Relaxed structures: P-31m InSiTe3(0001) on R-3m RbLuS2(0001)

2 cells of InSiTe3(0001) on 6 of RbLuS2(0001), with [11-20] along [1-100]; the film is strained by −3.4% and −3.4% in the plane and +2.8% along its normal. The learned potential PET-MAD placed the film on the substrate, for up to three pairs of terminations. DFT then relaxed up to 6 Å on each side of the interface, with the rest of the substrate held and the rest of the film rigid, and the same atoms of each slab alone.

The interface (16 In, 18 Lu, 18 Rb, 36 S, 16 Si and 48 Te atoms), relaxed in r2SCAN+rVV10:
152
Lattice="-5.9229 -3.4196 0 5.9229 -10.2587 0 0 0 64.8" pbc="T T F"
Rb 1.953 -10.271 6.779
Rb -0.021 -6.852 6.779
Rb -1.996 -3.432 6.779
S 3.946 -11.398 8.848
S 1.972 -7.978 8.848
S -0.002 -4.559 8.848
S -0.009 -11.401 8.857
S -1.984 -7.982 8.857
S -3.958 -4.562 8.857
Lu 1.95 -12.549 10.312
Lu -0.024 -9.129 10.312
Lu 3.956 -9.115 10.291
Lu -1.998 -5.71 10.312
Lu 1.981 -5.695 10.291
Lu 0.007 -2.275 10.291
S 1.977 -10.255 11.758
S 5.911 -10.263 11.759
S 0.003 -6.835 11.758
S 3.937 -6.844 11.759
S -1.971 -3.415 11.758
S 1.962 -3.424 11.759
Rb 0 -11.399 14.078
Rb -1.974 -7.979 14.078
Rb 1.974 -7.979 14.078
Rb -3.949 -4.559 14.078
Rb 0 -4.559 14.078
Rb -1.974 -1.14 14.078
S 0 -9.119 16.436
S 3.949 -9.119 16.436
S -1.974 -5.699 16.436
S 1.974 -5.699 16.436
S -3.949 -2.28 16.436
S 0 -2.28 16.436
Lu 1.974 -10.259 17.878
Lu 0 -6.839 17.878
Lu 3.949 -6.839 17.878
Lu -1.974 -3.42 17.878
Lu 1.974 -3.42 17.878
Lu 0 0 17.878
S 0 -11.399 19.32
S -1.974 -7.979 19.32
S 1.974 -7.979 19.32
S -3.949 -4.559 19.32
S 0 -4.559 19.32
S -1.974 -1.14 19.32
Rb 0 -9.119 21.678
Rb 3.949 -9.119 21.678
Rb -1.974 -5.699 21.678
Rb 1.974 -5.699 21.678
Rb -3.949 -2.28 21.678
Rb 0 -2.28 21.678
S 0.003 -13.674 24.008
S -1.971 -10.255 24.008
S 1.964 -10.262 24.009
S -3.945 -6.835 24.008
S -0.01 -6.843 24.01
S -1.984 -3.423 24.01
Lu -0.02 -11.407 25.475
Lu 3.961 -11.389 25.456
Lu -1.993 -7.988 25.476
Lu 1.986 -7.97 25.456
Lu -3.968 -4.568 25.476
Lu 0.012 -4.55 25.456
S 1.971 -12.536 26.872
S -0.002 -9.119 26.872
S 3.947 -9.117 26.876
S -1.978 -5.698 26.872
S 1.974 -5.697 26.875
S -0.001 -2.278 26.876
Rb 1.969 -10.258 29.012
Rb -0.005 -6.839 29.011
Rb -1.983 -3.418 29.012
Te -0.011 -9.067 32.123
Te 4.069 -9.036 32.089
Te 2.037 -5.732 32.076
Te -1.862 -5.622 32.108
Te -3.92 -2.296 32.124
Te -0.009 -2.188 32.075
Si 2.04 -10.208 32.919
Si -3.914 -6.805 32.853
In 0.024 -13.643 34.082
In -1.943 -10.235 34.082
In 0.071 -6.79 34.059
In -1.907 -3.362 34.059
Si 2.018 -10.22 35.226
Si -3.903 -6.8 35.165
Te -0.024 -11.398 36.011
Te -1.869 -7.961 35.969
Te 2.019 -7.875 36.018
Te -0.012 -4.553 35.989
Te -3.892 -4.458 35.968
Te -1.873 -1.133 36.018
Te 0.007 -9.031 39.449
Te 4.073 -9.035 39.45
Te 2.039 -5.718 39.447
Te -1.85 -5.615 39.45
Te -3.884 -2.298 39.447
Te 0.007 -2.192 39.449
Si 2.039 -10.209 40.248
Si -3.884 -6.789 40.248
In 0.063 -13.63 41.401
In -1.906 -10.21 41.397
In 0.063 -6.79 41.401
In -1.906 -3.371 41.397
Si 2.039 -10.206 42.558
Si -3.883 -6.787 42.558
Te 0.002 -11.382 43.35
Te -1.852 -7.967 43.353
Te 2.037 -7.854 43.354
Te 0.002 -4.543 43.35
Te -3.886 -4.435 43.354
Te -1.852 -1.128 43.353
Te 0.007 -9.031 46.859
Te 4.073 -9.035 46.86
Te 2.039 -5.718 46.857
Te -1.85 -5.615 46.86
Te -3.884 -2.298 46.857
Te 0.007 -2.192 46.859
Si 2.039 -10.209 47.659
Si -3.884 -6.789 47.659
In 0.063 -13.63 48.812
In -1.906 -10.21 48.807
In 0.063 -6.79 48.812
In -1.906 -3.371 48.807
Si 2.039 -10.206 49.968
Si -3.883 -6.787 49.968
Te 0.002 -11.382 50.76
Te -1.852 -7.967 50.764
Te 2.037 -7.854 50.764
Te 0.002 -4.543 50.76
Te -3.886 -4.435 50.764
Te -1.852 -1.128 50.764
Te 0.007 -9.031 54.27
Te 4.073 -9.035 54.27
Te 2.039 -5.718 54.268
Te -1.85 -5.615 54.27
Te -3.884 -2.298 54.268
Te 0.007 -2.192 54.27
Si 2.039 -10.209 55.07
Si -3.883 -6.789 55.07
In 0.063 -13.633 56.214
In -1.908 -10.212 56.209
In 0.063 -6.794 56.214
In -1.908 -3.373 56.209
Si 2.044 -10.209 57.367
Si -3.878 -6.79 57.367
Te 0.006 -11.386 58.157
Te -1.844 -7.972 58.16
Te 2.044 -7.855 58.159
Te 0.006 -4.547 58.157
Te -3.879 -4.436 58.159
Te -1.844 -1.133 58.16

The strained slab of P-31m InSiTe3(0001) alone (16 In, 16 Si and 48 Te atoms), relaxed in r2SCAN+rVV10:
80
Lattice="-5.9229 -3.4196 0 5.9229 -10.2587 0 0 0 40.32" pbc="T T F"
Te -0.015 -9.043 7.148
Te 4.056 -9.037 7.142
Te 2.016 -5.723 7.148
Te -1.866 -5.617 7.142
Te -3.907 -2.304 7.148
Te -0.015 -2.204 7.147
Si 2.017 -10.216 7.937
Si -3.905 -6.796 7.937
In 0.039 -13.63 9.079
In -1.929 -10.219 9.079
In 0.039 -6.791 9.079
In -1.928 -3.38 9.079
Si 2.013 -10.215 10.246
Si -3.909 -6.796 10.245
Te -0.029 -11.395 11.031
Te -1.87 -7.97 11.022
Te 2.017 -7.862 11.022
Te -0.028 -4.556 11.032
Te -3.906 -4.443 11.021
Te -1.872 -1.13 11.022
Te -0.017 -9.039 14.444
Te 4.05 -9.043 14.444
Te 2.015 -5.725 14.442
Te -1.873 -5.623 14.444
Te -3.908 -2.306 14.442
Te -0.017 -2.2 14.444
Si 2.016 -10.216 15.243
Si -3.907 -6.797 15.243
In 0.039 -13.637 16.396
In -1.93 -10.218 16.392
In 0.039 -6.798 16.396
In -1.93 -3.378 16.392
Si 2.016 -10.214 17.552
Si -3.907 -6.794 17.552
Te -0.022 -11.39 18.345
Te -1.876 -7.975 18.348
Te 2.014 -7.862 18.349
Te -0.021 -4.551 18.345
Te -3.909 -4.442 18.349
Te -1.876 -1.136 18.348
Te -0.017 -9.039 21.854
Te 4.05 -9.043 21.855
Te 2.015 -5.725 21.852
Te -1.873 -5.623 21.855
Te -3.908 -2.306 21.852
Te -0.017 -2.2 21.854
Si 2.016 -10.216 22.654
Si -3.907 -6.797 22.654
In 0.039 -13.637 23.807
In -1.93 -10.218 23.802
In 0.039 -6.798 23.807
In -1.93 -3.378 23.802
Si 2.016 -10.214 24.963
Si -3.907 -6.794 24.963
Te -0.022 -11.39 25.755
Te -1.876 -7.975 25.758
Te 2.014 -7.862 25.759
Te -0.021 -4.551 25.755
Te -3.909 -4.442 25.759
Te -1.876 -1.136 25.758
Te -0.017 -9.039 29.264
Te 4.05 -9.043 29.265
Te 2.015 -5.725 29.263
Te -1.873 -5.623 29.265
Te -3.908 -2.306 29.263
Te -0.017 -2.2 29.264
Si 2.016 -10.216 30.065
Si -3.907 -6.797 30.065
In 0.04 -13.64 31.208
In -1.932 -10.219 31.204
In 0.04 -6.801 31.208
In -1.932 -3.38 31.204
Si 2.021 -10.217 32.362
Si -3.902 -6.797 32.362
Te -0.018 -11.393 33.152
Te -1.867 -7.979 33.155
Te 2.02 -7.863 33.154
Te -0.018 -4.554 33.152
Te -3.903 -4.443 33.154
Te -1.867 -1.14 33.155
